Relaxed crystal structures

B6P (R-3m), relaxed in PBE:
{"group": "R-3m", "cell": {"a": 5.993, "c": 11.853}, "sites": [["B", "18h", 0.1045, 0.8955, 0.8826], ["B", "18h", 0.1553, 0.8447, 0.0284], ["P", "6c", 0, 0, 0.405]]}

LiB7 (Cmmm), relaxed in PBE:
{"group": "Cmmm", "cell": {"a": 6.507, "b": 8.765, "c": 4.556}, "sites": [["Li", "4e", 0.25, 0.25, 0], ["B", "4g", 0.1252, 0, 0], ["B", "8n", 0, 0.3966, 0.1964], ["B", "8o", 0.2756, 0, 0.3087], ["B", "8q", 0.1561, 0.326, 0.5]]}

MgB7 (Cmmm), relaxed in PBE:
{"group": "Cmmm", "cell": {"a": 6.68, "b": 8.851, "c": 4.587}, "sites": [["Mg", "4e", 0.25, 0.25, 0], ["B", "4g", 0.1179, 0, 0], ["B", "8n", 0, 0.4004, 0.203], ["B", "8o", 0.2726, 0, 0.3042], ["B", "8q", 0.1568, 0.3294, 0.5]]}

LiB6 (Cmmm), relaxed in PBE:
{"group": "Cmmm", "cell": {"a": 4.781, "b": 9.102, "c": 4.781}, "sites": [["B", "8n", 0, 0.0964, 0.3087], ["B", "8p", 0.1797, 0.1636, 0], ["B", "8o", 0.3077, 0, 0.1797], ["Li", "4j", 0, 0.3369, 0.5]]}

LiB6 (F-43m), relaxed in PBE:
{"group": "F-43m", "cell": {"a": 7.52}, "sites": [["B", "48h", 0.1678, 0.1678, 0.5021], ["Li", "4a", 0, 0, 0], ["Li", "4c", 0.25, 0.25, 0.25]]}

LiB9 (P63/mmc), relaxed in PBE:
{"group": "P6_3/mmc", "cell": {"a": 4.827, "c": 7.384}, "sites": [["B", "6h", 0.1352, 0.2704, 0.25], ["B", "12k", 0.4537, 0.9074, 0.1026], ["Li", "2a", 0, 0, 0]]}

LiSiB6 (Immm), relaxed in PBE:
{"group": "Immm", "cell": {"a": 6.237, "b": 4.702, "c": 9.981}, "sites": [["B", "8n", 0.1466, 0.3084, 0], ["B", "8m", 0.2374, 0, 0.0913], ["B", "8l", 0, 0.1852, 0.1451], ["Si", "4j", 0.5, 0, 0.2131], ["Li", "4i", 0, 0, 0.3672]]}

SiB6 (R-3m), relaxed in PBE:
{"group": "R-3m", "cell": {"a": 6.102, "c": 12.113}, "sites": [["B", "18h", 0.1046, 0.8954, 0.8817], ["B", "18h", 0.1505, 0.8495, 0.0268], ["Si", "6c", 0, 0, 0.4034]]}

SiB5C (C2/m), relaxed in PBE:
{"group": "C2/m", "cell": {"a": 8.657, "b": 6.199, "c": 5.006, "beta": 112.62}, "sites": [["Si", "4i", 0.0964, 0, 0.3967], ["B", "4i", 0.3192, 0, 0.7114], ["B", "8j", 0.0468, 0.276, 0.1887], ["B", "8j", 0.1706, 0.3463, 0.9859], ["C", "4i", 0.4917, 0, 0.3326]]}

AlB2 (P6/mmm), relaxed in PBE:
{"group": "P6/mmm", "cell": {"a": 3.008, "c": 3.29}, "sites": [["Al", "1a", 0, 0, 0], ["B", "2d", "1/3", "2/3", 0.5]]}
